Relaxed structures: I4/m Nb5Te4(110) on Pnma PtSi(011)

6 cells of Nb5Te4(110) on 4 of PtSi(011), with [1-13] along [11-1]; the film is strained by −0.6% and −3.0% in the plane and +1.7% along its normal. The learned potential PET-MAD placed the film on the substrate, for up to three pairs of terminations. DFT then relaxed up to 6 Å on each side of the interface, with the rest of the substrate held and the rest of the film rigid, and the same atoms of each slab alone.

The interface (60 Nb, 64 Pt, 64 Si and 48 Te atoms), relaxed in r2SCAN+rVV10:
236
Lattice="5.6106 6.9418 0 -11.2212 13.8836 0 0 0 40.32" pbc="T T F"
Si -0.97 3.049 7.408
Si -1.835 6.523 7.413
Si 3.776 6.523 7.413
Si -6.581 9.991 7.408
Si -0.97 9.991 7.408
Si -7.446 13.465 7.413
Si -1.835 13.465 7.413
Si -6.581 16.932 7.408
Pt -0.003 5.12 8.225
Pt -2.809 8.592 8.221
Pt 2.801 8.592 8.221
Pt -5.614 12.062 8.225
Pt -0.003 12.062 8.225
Pt -8.42 15.534 8.221
Pt -2.809 15.534 8.221
Pt -5.614 19.004 8.225
Pt -0.045 1.035 8.459
Pt -2.765 4.506 8.455
Pt 2.845 4.506 8.455
Pt -5.656 7.977 8.459
Pt -0.045 7.977 8.459
Pt -8.376 11.448 8.455
Pt -2.765 11.448 8.455
Pt -5.656 14.919 8.459
Si 1.015 3.086 9.186
Si -3.825 6.557 9.19
Si 1.786 6.557 9.19
Si -4.596 10.027 9.186
Si 1.015 10.027 9.186
Si -9.436 13.499 9.19
Si -3.825 13.499 9.19
Si -4.596 16.969 9.186
Si -1.032 4.788 10.34
Si -1.773 8.26 10.337
Si 3.838 8.26 10.337
Si -6.643 11.73 10.34
Si -1.032 11.73 10.34
Si -7.383 15.202 10.337
Si -1.773 15.202 10.337
Si -6.643 18.672 10.34
Pt -0.002 6.839 11.21
Pt -2.805 10.31 11.207
Pt 2.806 10.31 11.207
Pt -5.612 13.781 11.21
Pt -0.002 13.781 11.21
Pt -8.416 17.251 11.207
Pt -2.805 17.251 11.207
Pt -5.612 20.723 11.21
Pt 0.022 2.785 11.472
Pt -2.828 6.256 11.469
Pt 2.782 6.256 11.469
Pt -5.589 9.727 11.472
Pt 0.022 9.727 11.472
Pt -8.439 13.198 11.469
Pt -2.828 13.198 11.469
Pt -5.589 16.668 11.472
Si 0.995 4.842 12.345
Si -3.8 8.313 12.345
Si 1.81 8.313 12.345
Si -4.616 11.784 12.345
Si 0.995 11.784 12.345
Si -9.411 15.255 12.345
Si -3.8 15.255 12.345
Si -4.616 18.726 12.345
Si -1.794 3.126 13.42
Si -0.994 6.592 13.412
Si 4.605 6.61 13.423
Si -7.434 10.102 13.418
Si -1.783 10.106 13.401
Si -6.629 13.575 13.416
Si -1.012 13.57 13.407
Si -7.414 17.026 13.425
Pt -0.044 1.716 14.343
Pt -2.761 5.189 14.297
Pt 2.837 5.198 14.308
Pt -5.647 8.7 14.259
Pt -0.013 8.666 14.253
Pt -8.389 12.144 14.344
Pt -2.776 12.18 14.281
Pt -5.639 15.628 14.288
Pt -2.804 8.1 14.499
Pt 2.78 8.076 14.519
Pt 0.03 11.543 14.534
Pt -5.609 11.584 14.485
Pt -8.443 15.012 14.53
Pt -5.576 18.513 14.512
Pt 0.023 4.59 14.553
Pt -2.827 15.051 14.569
Si -4.589 6.69 15.321
Si -3.836 10.172 15.339
Si 1.784 3.186 15.423
Si 1.02 6.657 15.442
Si 1.777 10.117 15.407
Si -4.578 13.627 15.414
Si -10.21 13.613 15.456
Si -3.827 17.09 15.487
Si -1.018 8.404 16.473
Si -1.818 11.947 16.541
Si -1.056 1.408 16.645
Si -1.776 4.893 16.564
Si 3.807 4.982 16.624
Si -6.676 8.507 16.557
Si -7.395 11.901 16.615
Si -6.591 15.401 16.567
Pt -2.853 6.999 17.214
Pt -5.509 10.546 17.187
Pt -0.028 3.482 17.345
Pt 2.669 6.966 17.275
Pt -8.395 13.996 17.294
Pt -5.547 17.461 17.26
Pt -0.033 10.494 17.351
Pt -0.036 13.38 17.439
Pt -2.799 13.998 17.425
Pt -2.752 9.886 17.455
Pt -8.411 16.833 17.545
Pt -0.084 6.394 17.597
Pt 2.696 9.797 17.58
Pt -5.545 13.361 17.557
Pt -5.595 20.255 17.607
Pt -2.78 16.839 17.718
Si -4.549 8.493 18.105
Si -3.809 5.006 18.162
Si 1.041 1.473 18.424
Si 1.645 4.94 18.383
Si -3.728 11.959 18.386
Si 0.596 8.488 18.515
Si -9.343 11.973 18.456
Si -4.643 15.491 18.474
Nb -9.101 13.717 20.346
Te -7.255 15.845 20.341
Te -5.474 8.945 20.394
Te 2.394 9.101 20.369
Te -6.563 12.387 20.443
Nb 1.427 3.164 20.452
Te 3.09 5.521 20.559
Te 1.002 12.372 20.57
Nb 0.518 6.95 20.759
Nb -7.993 9.949 20.809
Nb -0.342 9.964 20.817
Nb -1.486 13.764 20.931
Te -2.86 11.345 21.146
Te -0.946 4.518 21.208
Te -2.048 7.882 21.285
Te -4.019 14.781 21.312
Te -4.779 18.322 21.307
Te -0.141 1.005 21.388
Nb -4.49 7.428 22.497
Nb 2.967 7.491 22.547
Nb -5.34 10.764 22.485
Nb -6.418 14.298 22.539
Nb -7.229 17.637 22.506
Nb 2.181 10.756 22.575
Nb 1.355 5.071 22.978
Nb -8.036 11.954 23.021
Nb -8.96 15.473 22.993
Nb 0.398 8.554 23.078
Nb -0.544 11.961 23.081
Nb -1.507 15.477 23.098
Nb -0.353 2.843 23.475
Nb -1.251 6.22 23.482
Nb -2.24 9.706 23.477
Nb -10.606 13.139 23.503
Nb -3.143 13.1 23.453
Nb -4.146 16.624 23.499
Te -3.735 5.697 24.64
Te 3.734 5.668 24.599
Te -5.616 12.597 24.637
Te -4.672 9.159 24.695
Te -6.556 16.078 24.726
Te 2.852 9.168 24.768
Nb 2.244 3.435 25.339
Nb 1.309 6.906 25.339
Nb -7.107 10.377 25.339
Nb 0.373 10.377 25.339
Nb -8.042 13.848 25.339
Nb -0.562 13.847 25.339
Te 0.624 1.152 25.596
Te -0.311 4.623 25.596
Te -1.246 8.094 25.596
Te -2.181 11.565 25.596
Te -3.116 15.036 25.596
Te -4.051 18.507 25.596
Te -4.961 7.184 27.825
Te 2.52 7.184 27.825
Te -5.896 10.655 27.825
Te 1.585 10.655 27.825
Te -6.831 14.126 27.825
Te -7.766 17.597 27.825
Nb 0.905 4.897 28.078
Nb -0.03 8.367 28.078
Nb -8.446 11.838 28.078
Nb -0.965 11.838 28.078
Nb -9.381 15.309 28.078
Nb -1.9 15.309 28.078
Te -0.612 2.651 28.695
Te -1.547 6.122 28.695
Te -2.482 9.593 28.695
Te -3.417 13.064 28.695
Te -4.352 16.535 28.695
Te -5.288 20.006 28.695
Nb -3.969 5.581 29.945
Nb 3.512 5.581 29.945
Nb -4.904 9.051 29.945
Nb 2.577 9.051 29.945
Nb -5.839 12.522 29.945
Nb -6.774 15.993 29.945
Nb 1.774 3.269 30.297
Nb 0.839 6.74 30.297
Nb -7.577 10.211 30.297
Nb -0.096 10.211 30.297
Nb -8.512 13.681 30.297
Nb -1.031 13.681 30.297
Nb 0.045 0.97 30.886
Nb -0.89 4.441 30.886
Nb -1.825 7.912 30.886
Nb -2.76 11.383 30.886
Nb -3.696 14.854 30.886
Nb -4.631 18.325 30.886
Te -4.235 7.376 32.184
Te 3.246 7.376 32.184
Te -5.17 10.847 32.184
Te 2.311 10.847 32.184
Te -6.105 14.317 32.184
Te -7.04 17.788 32.184
Nb 1.66 5.102 32.307
Nb -6.756 8.573 32.307
Nb 0.725 8.573 32.307
Nb -7.691 12.044 32.307
Nb -0.21 12.044 32.307
Nb -8.626 15.515 32.307
Te 0.162 2.855 33.072
Te -0.773 6.326 33.072
Te -1.708 9.797 33.072
Te -10.124 13.268 33.072
Te -2.643 13.268 33.072
Te -3.578 16.738 33.072

The strained slab of I4/m Nb5Te4(110) alone (60 Nb and 48 Te atoms), relaxed in r2SCAN+rVV10:
108
Lattice="5.6106 6.9418 0 -11.2212 13.8836 0 0 0 26.88" pbc="T T F"
Te -4.412 5.556 6.854
Te 3.069 5.556 6.854
Te -6.282 12.498 6.854
Te -5.574 8.959 7.212
Te 1.907 8.959 7.212
Te -7.444 15.901 7.212
Nb 1.441 3.513 7.895
Nb 0.639 6.534 7.897
Nb -7.91 10.455 7.895
Nb -0.429 10.455 7.895
Nb -8.712 13.476 7.897
Nb -1.231 13.476 7.897
Te -0.026 1.024 8.069
Te -1.896 7.965 8.069
Te -3.767 14.907 8.069
Te -1.155 4.456 8.234
Te -3.025 11.398 8.234
Te -4.895 18.34 8.234
Nb -4.435 7.153 9.26
Nb 3.046 7.153 9.261
Nb -5.601 11.048 9.279
Nb 1.88 11.048 9.279
Nb -6.306 14.095 9.26
Nb -7.471 17.99 9.279
Nb 0.39 8.547 9.881
Nb -8.961 15.489 9.881
Nb -1.48 15.489 9.881
Nb 1.243 5.098 10.066
Nb -8.108 12.04 10.066
Nb -0.627 12.04 10.066
Nb -0.306 2.722 10.369
Nb -1.357 6.357 10.362
Nb -2.176 9.663 10.369
Nb -10.708 13.299 10.362
Nb -3.227 13.299 10.362
Nb -4.047 16.605 10.369
Te -4.732 9.173 11.367
Te 2.749 9.173 11.367
Te -6.602 16.115 11.367
Te -3.77 5.723 11.597
Te 3.711 5.722 11.597
Te -5.64 12.664 11.597
Nb 2.218 3.477 12.25
Nb 1.283 6.948 12.25
Nb -7.133 10.419 12.25
Nb 0.348 10.419 12.25
Nb -8.068 13.889 12.25
Nb -0.587 13.889 12.25
Te 0.599 1.194 12.506
Te -0.336 4.665 12.506
Te -1.271 8.136 12.506
Te -2.207 11.607 12.506
Te -3.142 15.078 12.506
Te -4.077 18.549 12.506
Te -4.986 7.226 14.736
Te 2.494 7.226 14.736
Te -5.922 10.697 14.736
Te 1.559 10.697 14.736
Te -6.857 14.168 14.736
Te -7.792 17.639 14.736
Nb 0.88 4.939 14.989
Nb -0.055 8.409 14.989
Nb -8.471 11.88 14.989
Nb -0.99 11.88 14.989
Nb -9.406 15.351 14.989
Nb -1.925 15.351 14.989
Te -0.637 2.693 15.606
Te -1.573 6.164 15.606
Te -2.508 9.635 15.606
Te -3.443 13.106 15.606
Te -4.378 16.577 15.606
Te -5.313 20.048 15.606
Nb -3.994 5.623 16.856
Nb 3.487 5.623 16.856
Nb -4.929 9.094 16.856
Nb 2.552 9.093 16.856
Nb -5.864 12.564 16.856
Nb -6.799 16.035 16.856
Nb 1.749 3.311 17.207
Nb 0.813 6.782 17.207
Nb -7.602 10.253 17.207
Nb -0.122 10.253 17.207
Nb -8.538 13.723 17.207
Nb -1.057 13.723 17.207
Nb 0.019 1.012 17.797
Nb -0.916 4.483 17.797
Nb -1.851 7.954 17.797
Nb -2.786 11.425 17.797
Nb -3.721 14.896 17.797
Nb -4.656 18.367 17.797
Te -4.26 7.418 19.095
Te 3.22 7.418 19.095
Te -5.195 10.889 19.095
Te 2.285 10.889 19.095
Te -6.131 14.359 19.095
Te -7.066 17.83 19.095
Nb 1.635 5.144 19.218
Nb -6.781 8.615 19.218
Nb 0.7 8.615 19.218
Nb -7.716 12.086 19.218
Nb -0.235 12.086 19.218
Nb -8.651 15.557 19.218
Te 0.137 2.897 19.983
Te -0.798 6.368 19.983
Te -1.733 9.839 19.983
Te -10.149 13.31 19.983
Te -2.668 13.31 19.983
Te -3.603 16.78 19.983
